Relaxed structures: Fm-3m Ag(111) on Fm-3m Mg2Sn(111)

3 cells of Ag(111) on 1 of Mg2Sn(111), with [11-2] along [10-1]; the film is strained by −4.7% and −4.7% in the plane and +3.9% along its normal. The learned potential PET-MAD placed the film on the substrate, for up to three pairs of terminations. DFT then relaxed up to 6 Å on each side of the interface, with the rest of the substrate held and the rest of the film rigid, and the same atoms of each slab alone.

The strained slab of Fm-3m Ag(111) alone (Ag15), relaxed in r2SCAN+rVV10:
15
Lattice="4.7641 0 0 -2.382 4.1258 0 0 0 23.04" pbc="T T F"
Ag 0.051 1.042 6.618
Ag 2.434 2.417 6.614
Ag 0.051 3.793 6.619
Ag 1.645 1.04 9.086
Ag -0.735 2.416 9.085
Ag 1.646 3.79 9.085
Ag 3.236 1.04 11.522
Ag 0.854 2.416 11.522
Ag -1.528 3.791 11.522
Ag 0.062 1.037 13.958
Ag 2.444 2.413 13.958
Ag 0.062 3.788 13.958
Ag 1.649 1.038 16.426
Ag -0.733 2.413 16.426
Ag 1.649 3.788 16.426
